Relaxed structures from a DFT study of Au on Ir's site at the 1/2⟨110⟩ 60° dislocation in Ir (Fm-3m)

They can include metastable forms and reference structures, such as a clean host or a free molecule. Learned potentials proposed many of the starting structures, and made any amorphous part.

The defect in the dipole's cell (AuIr629), relaxed in PBEsol with the first 423 atoms held:
630
Lattice="41.2196 0 -0.6772 1.2199 26.5685 0.7014 0 0 8.1259" pbc="T T T"
Ir 24.336 1.26 -0.314
Ir 26.027 3.374 -0.24
Ir 32.51 5.323 -0.163
Ir 27.737 5.492 -0.171
Ir 22.82 5.698 -0.175
Ir 40.429 3.069 -0.131
Ir 37.247 5.254 -0.142
Ir 34.148 7.5 -0.118
Ir 38.822 7.468 -0.115
Ir 29.502 7.641 -0.119
Ir 24.94 7.872 -0.109
Ir 20.484 8.04 -0.073
Ir 35.735 9.694 -0.085
Ir 40.367 9.702 -0.11
Ir 31.114 9.81 -0.072
Ir 26.536 10.019 -0.053
Ir 16.011 7.983 0.024
Ir 21.998 10.23 -0.01
Ir 28.119 12.183 -0.007
Ir 23.564 12.403 0.025
Ir 17.475 10.246 0.074
Ir 19.005 12.484 0.07
Ir 25.146 14.57 0.064
Ir 15.953 14.682 0.139
Ir 20.551 14.695 0.09
Ir 22.118 16.889 0.12
Ir 12.946 10.178 0.213
Ir 14.444 12.432 0.158
Ir 11.351 14.57 0.23
Ir 23.715 19.074 0.159
Ir 11.497 7.925 0.259
Ir 9.859 12.287 0.304
Ir 23.893 25.694 0.313
Ir 8.376 9.992 0.387
Ir 5.27 12.09 0.448
Ir 6.76 14.384 0.36
Ir 2.274 7.549 0.544
Ir 6.922 7.704 0.468
Ir 3.773 9.811 0.503
Ir 2.463 0.949 0.604
Ir 3.997 3.19 0.607
Ir 0.762 5.301 0.563
Ir 5.506 5.436 0.586
Ir 0.671 11.952 0.553
Ir 7.292 1.122 0.678
Ir 8.803 3.365 0.669
Ir 10.305 5.602 0.677
Ir 12.145 1.304 0.775
Ir 17.028 1.386 0.948
Ir 13.699 3.519 0.879
Ir 21.9 1.357 1.022
Ir 18.641 3.585 1.041
Ir 23.597 3.489 1.104
Ir 15.245 5.711 1.092
Ir 34.88 5.274 1.2
Ir 39.614 5.263 1.228
Ir 30.131 5.398 1.186
Ir 25.317 5.599 1.183
Ir 20.22 5.746 1.175
Ir 36.484 7.469 1.239
Ir 41.159 7.496 1.235
Ir 31.819 7.558 1.235
Ir 27.206 7.746 1.238
Ir 18.258 8.008 1.315
Ir 22.705 7.995 1.259
Ir 33.421 9.737 1.276
Ir 38.051 9.682 1.26
Ir 28.818 9.905 1.289
Ir 24.265 10.141 1.319
Ir 19.733 10.259 1.379
Ir 25.842 12.299 1.363
Ir 21.284 12.469 1.398
Ir 22.851 14.649 1.43
Ir 5.482 23.209 1.39
Ir 6.988 25.452 1.382
Ir 13.752 7.978 1.495
Ir 15.216 10.219 1.49
Ir 16.726 12.467 1.462
Ir 13.652 14.636 1.533
Ir 18.251 14.704 1.465
Ir 24.428 16.827 1.468
Ir 15.171 16.891 1.512
Ir 19.802 16.921 1.481
Ir 12.038 19.034 1.535
Ir 16.707 19.131 1.51
Ir 21.382 19.122 1.511
Ir 8.789 21.141 1.481
Ir 13.537 21.285 1.504
Ir 18.272 21.353 1.531
Ir 10.291 23.387 1.456
Ir 15.081 23.522 1.514
Ir 11.82 25.629 1.454
Ir 12.154 12.372 1.579
Ir 9.054 14.484 1.645
Ir 10.546 16.768 1.584
Ir 7.398 18.868 1.626
Ir 23.007 21.306 1.554
Ir 19.867 23.557 1.579
Ir 16.652 25.742 1.564
Ir 21.483 25.749 1.647
Ir 9.222 7.81 1.74
Ir 10.664 10.097 1.656
Ir 7.565 12.187 1.735
Ir 5.95 16.577 1.71
Ir 6.079 9.893 1.807
Ir 4.466 14.286 1.794
Ir 1.602 3.119 1.934
Ir 3.131 5.362 1.928
Ir 4.603 7.618 1.871
Ir 1.461 9.747 1.895
Ir 2.972 12.011 1.86
Ir 4.875 1.031 1.997
Ir 6.399 3.274 1.99
Ir 7.892 5.521 1.958
Ir 9.719 1.218 2.072
Ir 11.224 3.461 2.081
Ir 14.583 1.353 2.225
Ir 19.468 1.397 2.347
Ir 16.165 3.555 2.34
Ir 12.782 5.647 2.277
Ir 24.336 1.26 2.395
Ir 21.138 3.581 2.435
Ir 26.027 3.374 2.469
Ir 32.51 5.323 2.546
Ir 27.737 5.492 2.538
Ir 17.706 5.741 2.507
Ir 22.82 5.698 2.534
Ir 40.429 3.069 2.577
Ir 37.247 5.254 2.567
Ir 34.148 7.5 2.59
Ir 38.822 7.468 2.594
Ir 29.502 7.641 2.589
Ir 24.94 7.872 2.6
Ir 20.484 8.04 2.636
Ir 35.735 9.694 2.624
Ir 40.367 9.702 2.598
Ir 31.114 9.81 2.636
Ir 16.011 7.983 2.732
Ir 26.536 10.019 2.656
Ir 21.998 10.23 2.698
Ir 28.119 12.183 2.702
Ir 23.564 12.403 2.733
Ir 4.559 25.355 2.693
Ir 17.475 10.246 2.783
Ir 19.005 12.484 2.778
Ir 25.146 14.57 2.772
Ir 15.953 14.682 2.848
Ir 20.551 14.695 2.799
Ir 17.486 16.921 2.847
Ir 22.118 16.889 2.828
Ir 6.395 21.055 2.807
Ir 11.166 21.22 2.848
Ir 7.888 23.301 2.78
Ir 12.688 23.464 2.837
Ir 9.407 25.544 2.772
Ir 12.946 10.178 2.922
Ir 14.444 12.432 2.867
Ir 11.351 14.57 2.938
Ir 12.857 16.839 2.896
Ir 9.711 18.96 2.923
Ir 14.371 19.093 2.871
Ir 19.045 19.142 2.863
Ir 23.715 19.074 2.867
Ir 15.905 21.333 2.87
Ir 20.639 21.343 2.898
Ir 17.475 23.554 2.904
Ir 14.233 25.7 2.857
Ir 11.497 7.925 2.968
Ir 9.859 12.287 3.013
Ir 8.244 16.68 2.993
Ir 22.258 23.529 2.953
Ir 23.893 25.694 3.022
Ir 19.07 25.762 2.969
Ir 8.376 9.992 3.096
Ir 6.76 14.384 3.069
Ir 5.106 18.754 3.079
Ir 6.922 7.704 3.177
Ir 3.773 9.811 3.212
Ir 5.27 12.09 3.156
Ir 2.463 0.949 3.312
Ir 3.997 3.19 3.316
Ir 0.762 5.301 3.272
Ir 5.506 5.436 3.295
Ir 2.274 7.549 3.253
Ir 0.671 11.952 3.262
Ir 7.292 1.122 3.386
Ir 8.803 3.365 3.377
Ir 10.305 5.602 3.386
Ir 12.145 1.304 3.484
Ir 13.699 3.519 3.587
Ir 17.028 1.386 3.657
Ir 21.9 1.357 3.731
Ir 18.641 3.585 3.749
Ir 23.597 3.489 3.813
Ir 15.245 5.711 3.801
Ir 34.88 5.274 3.908
Ir 39.614 5.263 3.937
Ir 30.131 5.398 3.894
Ir 25.317 5.599 3.892
Ir 20.22 5.746 3.883
Ir 36.484 7.469 3.947
Ir 41.159 7.496 3.944
Ir 31.819 7.558 3.943
Ir 27.206 7.746 3.947
Ir 18.258 8.008 4.023
Ir 22.705 7.995 3.968
Ir 33.421 9.737 3.985
Ir 38.051 9.682 3.968
Ir 28.818 9.905 3.998
Ir 24.265 10.141 4.028
Ir 19.733 10.259 4.088
Ir 25.842 12.299 4.071
Ir 21.284 12.469 4.106
Ir 22.851 14.649 4.139
Ir 5.482 23.209 4.098
Ir 6.988 25.452 4.091
Ir 13.752 7.978 4.203
Ir 15.216 10.219 4.199
Ir 16.726 12.467 4.17
Ir 13.652 14.636 4.241
Ir 18.251 14.704 4.174
Ir 24.428 16.827 4.177
Ir 15.171 16.891 4.221
Ir 19.802 16.921 4.19
Ir 12.038 19.034 4.244
Ir 16.707 19.132 4.218
Ir 21.382 19.122 4.219
Ir 8.789 21.141 4.19
Ir 13.537 21.285 4.213
Ir 18.272 21.353 4.239
Ir 10.291 23.387 4.164
Ir 15.081 23.522 4.222
Ir 11.82 25.629 4.163
Ir 12.154 12.372 4.288
Ir 10.546 16.768 4.292
Ir 7.398 18.868 4.335
Ir 23.007 21.306 4.263
Ir 19.867 23.557 4.287
Ir 16.652 25.742 4.273
Ir 9.222 7.81 4.449
Ir 10.664 10.097 4.365
Ir 7.565 12.187 4.444
Ir 9.054 14.484 4.353
Ir 5.95 16.577 4.419
Ir 21.483 25.749 4.355
Ir 6.079 9.893 4.516
Ir 4.466 14.286 4.503
Ir 1.602 3.119 4.642
Ir 3.131 5.362 4.637
Ir 4.603 7.618 4.579
Ir 1.461 9.747 4.604
Ir 2.972 12.011 4.569
Ir 4.875 1.031 4.705
Ir 6.399 3.274 4.699
Ir 7.892 5.521 4.667
Ir 9.719 1.218 4.78
Ir 11.224 3.461 4.79
Ir 14.583 1.353 4.933
Ir 16.165 3.555 5.048
Ir 12.782 5.647 4.985
Ir 24.336 1.26 5.103
Ir 19.468 1.397 5.056
Ir 21.138 3.581 5.144
Ir 26.027 3.374 5.178
Ir 27.737 5.492 5.246
Ir 17.706 5.741 5.216
Ir 22.82 5.698 5.243
Ir 40.429 3.069 5.286
Ir 32.51 5.323 5.254
Ir 37.247 5.254 5.275
Ir 34.148 7.5 5.299
Ir 38.822 7.468 5.302
Ir 29.502 7.641 5.298
Ir 24.94 7.872 5.308
Ir 20.484 8.04 5.344
Ir 35.735 9.694 5.333
Ir 40.367 9.702 5.307
Ir 31.114 9.81 5.345
Ir 16.011 7.983 5.441
Ir 26.536 10.019 5.365
Ir 21.998 10.23 5.407
Ir 28.119 12.183 5.411
Ir 23.564 12.403 5.442
Ir 4.559 25.355 5.402
Ir 17.475 10.246 5.492
Ir 19.005 12.484 5.487
Ir 25.146 14.57 5.481
Ir 20.551 14.695 5.508
Ir 22.118 16.889 5.537
Ir 6.395 21.055 5.516
Ir 7.888 23.301 5.489
Ir 12.688 23.464 5.546
Ir 9.407 25.544 5.481
Ir 12.946 10.178 5.63
Ir 14.444 12.432 5.576
Ir 11.351 14.57 5.647
Ir 15.953 14.682 5.556
Ir 12.857 16.839 5.605
Ir 17.486 16.921 5.556
Ir 9.711 18.96 5.631
Ir 14.371 19.093 5.58
Ir 19.045 19.142 5.572
Ir 23.715 19.074 5.576
Ir 11.166 21.22 5.557
Ir 15.905 21.333 5.579
Ir 20.639 21.343 5.607
Ir 17.475 23.554 5.613
Ir 14.233 25.7 5.565
Ir 11.497 7.925 5.676
Ir 9.859 12.287 5.722
Ir 8.244 16.68 5.702
Ir 22.258 23.529 5.662
Ir 23.893 25.694 5.73
Ir 19.07 25.762 5.678
Ir 8.376 9.992 5.804
Ir 6.76 14.384 5.778
Ir 5.106 18.754 5.788
Ir 6.922 7.704 5.885
Ir 3.773 9.811 5.921
Ir 5.27 12.09 5.865
Ir 2.463 0.949 6.021
Ir 3.997 3.19 6.024
Ir 0.762 5.301 5.981
Ir 5.506 5.436 6.003
Ir 2.274 7.549 5.961
Ir 0.671 11.952 5.971
Ir 7.292 1.122 6.095
Ir 8.803 3.365 6.086
Ir 10.305 5.602 6.094
Ir 12.145 1.304 6.192
Ir 13.699 3.519 6.296
Ir 17.028 1.386 6.366
Ir 21.9 1.357 6.439
Ir 23.597 3.489 6.521
Ir 18.641 3.585 6.458
Ir 15.245 5.711 6.509
Ir 34.88 5.274 6.617
Ir 39.614 5.263 6.645
Ir 30.131 5.398 6.603
Ir 25.317 5.599 6.6
Ir 20.22 5.746 6.592
Ir 36.484 7.469 6.656
Ir 41.159 7.496 6.652
Ir 31.819 7.558 6.652
Ir 27.206 7.746 6.655
Ir 18.258 8.008 6.732
Ir 22.705 7.995 6.677
Ir 33.421 9.737 6.694
Ir 38.051 9.682 6.677
Ir 28.818 9.905 6.707
Ir 24.265 10.141 6.737
Ir 19.733 10.259 6.796
Ir 25.842 12.299 6.78
Ir 21.284 12.469 6.815
Ir 22.851 14.649 6.848
Ir 5.482 23.209 6.807
Ir 6.988 25.452 6.799
Ir 13.752 7.978 6.912
Ir 15.216 10.219 6.908
Ir 16.726 12.467 6.879
Ir 18.251 14.704 6.882
Ir 24.428 16.827 6.886
Ir 15.171 16.891 6.929
Ir 19.802 16.921 6.899
Ir 16.707 19.132 6.927
Ir 21.382 19.122 6.928
Ir 8.789 21.141 6.899
Ir 13.537 21.285 6.922
Ir 18.272 21.353 6.948
Ir 10.291 23.387 6.873
Ir 15.081 23.522 6.931
Ir 11.82 25.629 6.871
Ir 12.154 12.372 6.997
Ir 13.652 14.636 6.95
Ir 10.546 16.768 7.001
Ir 7.398 18.868 7.043
Ir 12.038 19.034 6.952
Ir 23.007 21.306 6.971
Ir 19.867 23.557 6.996
Ir 16.652 25.742 6.982
Ir 10.664 10.097 7.074
Ir 9.054 14.484 7.062
Ir 5.95 16.577 7.128
Ir 21.483 25.749 7.064
Ir 9.222 7.81 7.158
Ir 6.079 9.893 7.224
Ir 7.565 12.187 7.153
Ir 4.466 14.286 7.211
Ir 3.131 5.362 7.346
Ir 4.603 7.618 7.288
Ir 1.461 9.747 7.313
Ir 2.972 12.011 7.277
Ir 4.875 1.031 7.414
Ir 1.602 3.119 7.351
Ir 6.399 3.274 7.407
Ir 7.892 5.521 7.376
Ir 9.719 1.218 7.489
Ir 11.224 3.461 7.498
Ir 14.583 1.353 7.642
Ir 12.782 5.647 7.694
Ir 19.468 1.397 7.765
Ir 16.165 3.555 7.757
Ir 21.138 3.581 7.852
Ir 17.706 5.741 7.925
Ir 4.559 25.355 8.11
Ir 6.395 21.055 8.225
Ir 7.888 23.301 8.198
Ir 9.407 25.544 8.19
Ir 12.857 16.839 8.313
Ir 17.486 16.921 8.265
Ir 9.711 18.96 8.34
Ir 14.371 19.093 8.289
Ir 19.045 19.142 8.28
Ir 11.166 21.22 8.266
Ir 15.905 21.333 8.287
Ir 20.639 21.343 8.316
Ir 12.688 23.464 8.254
Ir 17.475 23.554 8.321
Ir 14.233 25.7 8.274
Ir 8.244 16.68 8.411
Ir 22.258 23.529 8.371
Ir 19.07 25.762 8.387
Ir 5.106 18.754 8.497
Ir 34.018 0.87 -0.258
Ir 29.188 1.043 -0.292
Ir 38.843 0.852 -0.191
Ir 35.643 3.056 -0.192
Ir 30.855 3.169 -0.223
Ir 37.292 11.9 -0.064
Ir 38.825 14.13 -0.054
Ir 40.341 16.374 -0.076
Ir 41.807 18.625 -0.06
Ir 32.692 11.983 -0.032
Ir 34.266 14.153 0.002
Ir 29.71 14.354 0.036
Ir 35.824 16.351 0.028
Ir 31.288 16.512 0.08
Ir 26.728 16.741 0.107
Ir 37.314 18.592 0.09
Ir 32.877 18.657 0.137
Ir 28.341 18.903 0.156
Au 35.168 20.875 0.213
Ir 30.144 21.055 0.211
Ir 25.38 21.241 0.206
Ir 40.259 20.882 0.278
Ir 31.904 23.161 0.284
Ir 27.051 23.381 0.269
Ir 28.728 25.501 0.338
Ir 3.665 16.476 0.445
Ir 36.914 23.043 0.357
Ir 38.478 25.22 0.433
Ir 33.59 25.28 0.365
Ir 2.172 14.21 0.516
Ir 41.79 23.078 0.469
Ir 36.429 0.844 1.124
Ir 31.608 0.944 1.076
Ir 26.764 1.152 1.052
Ir 33.252 3.095 1.145
Ir 28.447 3.267 1.122
Ir 38.034 3.048 1.188
Ir 34.992 11.922 1.308
Ir 39.591 11.913 1.265
Ir 30.4 12.072 1.334
Ir 36.547 14.116 1.333
Ir 41.104 14.159 1.254
Ir 38.083 16.351 1.336
Ir 3.972 20.986 1.342
Ir 2.136 25.281 1.273
Ir 31.985 14.237 1.374
Ir 27.43 14.466 1.405
Ir 33.553 16.393 1.412
Ir 39.553 18.612 1.391
Ir 29.015 16.633 1.45
Ir 35.097 18.527 1.477
Ir 30.625 18.791 1.504
Ir 26.036 19 1.513
Ir 32.521 20.925 1.576
Ir 37.85 20.855 1.604
Ir 27.756 21.153 1.565
Ir 29.46 23.279 1.631
Ir 24.649 23.468 1.613
Ir 34.311 23.077 1.685
Ir 36.026 25.211 1.748
Ir 31.153 25.39 1.705
Ir 26.307 25.606 1.682
Ir 39.337 23.052 1.754
Ir 40.919 25.249 1.849
Ir 0.051 0.89 1.905
Ir 1.386 16.409 1.885
Ir 2.84 18.652 1.85
Ir 29.188 1.044 2.416
Ir 1.488 20.937 2.426
Ir 34.02 0.871 2.451
Ir 38.849 0.857 2.52
Ir 35.642 3.055 2.516
Ir 30.853 3.172 2.485
Ir 37.293 11.898 2.644
Ir 40.34 16.376 2.633
Ir 41.808 18.624 2.648
Ir 32.691 11.982 2.676
Ir 38.824 14.131 2.655
Ir 34.265 14.151 2.71
Ir 29.709 14.352 2.744
Ir 35.824 16.341 2.735
Ir 3.049 23.117 2.667
Ir 31.289 16.512 2.788
Ir 26.727 16.74 2.816
Ir 37.31 18.592 2.797
Ir 32.872 18.653 2.843
Ir 28.341 18.901 2.864
Ir 30.148 21.052 2.926
Ir 25.373 21.24 2.915
Ir 35.22 20.875 2.955
Ir 40.26 20.886 2.988
Ir 36.832 23.007 3.045
Ir 31.885 23.161 2.996
Ir 27.047 23.381 2.978
Ir 28.728 25.501 3.047
Ir 38.467 25.213 3.143
Ir 33.591 25.279 3.077
Ir 2.172 14.21 3.224
Ir 3.665 16.476 3.154
Ir 41.788 23.082 3.176
Ir 36.431 0.844 3.832
Ir 31.611 0.937 3.784
Ir 26.763 1.153 3.761
Ir 28.447 3.266 3.831
Ir 38.033 3.048 3.897
Ir 33.25 3.097 3.854
Ir 34.993 11.923 4.016
Ir 39.591 11.913 3.974
Ir 30.4 12.073 4.043
Ir 36.545 14.127 4.043
Ir 41.105 14.157 3.962
Ir 38.085 16.354 4.044
Ir 2.134 25.28 3.982
Ir 31.985 14.239 4.083
Ir 27.431 14.467 4.114
Ir 33.556 16.397 4.12
Ir 39.553 18.615 4.101
Ir 3.974 20.984 4.053
Ir 29.015 16.632 4.159
Ir 35.093 18.556 4.173
Ir 30.622 18.785 4.212
Ir 26.038 19.001 4.222
Ir 32.632 20.941 4.274
Ir 37.787 20.863 4.299
Ir 27.766 21.153 4.272
Ir 29.461 23.281 4.339
Ir 24.651 23.469 4.322
Ir 34.346 23.042 4.375
Ir 31.149 25.394 4.412
Ir 26.307 25.606 4.391
Ir 39.331 23.043 4.458
Ir 36.035 25.213 4.46
Ir 0.05 0.889 4.614
Ir 1.386 16.409 4.594
Ir 2.84 18.653 4.559
Ir 40.911 25.245 4.558
Ir 29.188 1.044 5.126
Ir 1.47 20.937 5.129
Ir 34.021 0.871 5.159
Ir 38.848 0.856 5.228
Ir 35.642 3.055 5.226
Ir 30.853 3.171 5.194
Ir 40.341 16.374 5.34
Ir 37.293 11.898 5.353
Ir 32.692 11.982 5.385
Ir 38.824 14.131 5.362
Ir 34.265 14.152 5.419
Ir 35.824 16.342 5.445
Ir 41.809 18.621 5.356
Ir 3.051 23.114 5.374
Ir 29.709 14.352 5.454
Ir 31.288 16.512 5.498
Ir 26.728 16.74 5.525
Ir 37.309 18.593 5.51
Ir 32.869 18.652 5.553
Ir 28.341 18.901 5.573
Ir 35.233 20.85 5.594
Ir 30.147 21.052 5.621
Ir 25.374 21.24 5.623
Ir 40.263 20.883 5.698
Ir 31.891 23.163 5.698
Ir 27.048 23.381 5.686
Ir 36.827 22.999 5.778
Ir 38.464 25.212 5.848
Ir 33.59 25.282 5.782
Ir 28.728 25.501 5.755
Ir 2.172 14.21 5.933
Ir 3.665 16.476 5.862
Ir 41.793 23.08 5.887
Ir 36.429 0.844 6.54
Ir 31.607 0.945 6.492
Ir 26.764 1.152 6.47
Ir 28.446 3.267 6.539
Ir 38.034 3.048 6.605
Ir 33.252 3.096 6.562
Ir 34.992 11.922 6.725
Ir 39.59 11.913 6.682
Ir 36.547 14.117 6.75
Ir 41.105 14.158 6.67
Ir 2.136 25.281 6.689
Ir 30.4 12.072 6.751
Ir 31.985 14.236 6.792
Ir 27.43 14.465 6.823
Ir 33.552 16.393 6.828
Ir 38.083 16.351 6.753
Ir 39.555 18.609 6.805
Ir 3.979 20.984 6.762
Ir 29.014 16.633 6.867
Ir 35.093 18.527 6.865
Ir 30.625 18.792 6.921
Ir 26.036 19 6.93
Ir 37.846 20.849 6.99
Ir 32.51 20.92 6.969
Ir 27.756 21.153 6.98
Ir 29.46 23.28 7.048
Ir 24.649 23.468 7.031
Ir 34.308 23.08 7.06
Ir 31.152 25.389 7.12
Ir 26.307 25.605 7.099
Ir 39.338 23.048 7.163
Ir 36.024 25.206 7.168
Ir 0.051 0.89 7.323
Ir 1.386 16.409 7.303
Ir 2.84 18.653 7.267
Ir 40.92 25.247 7.265
Ir 1.489 20.935 7.839
Ir 3.048 23.116 8.082
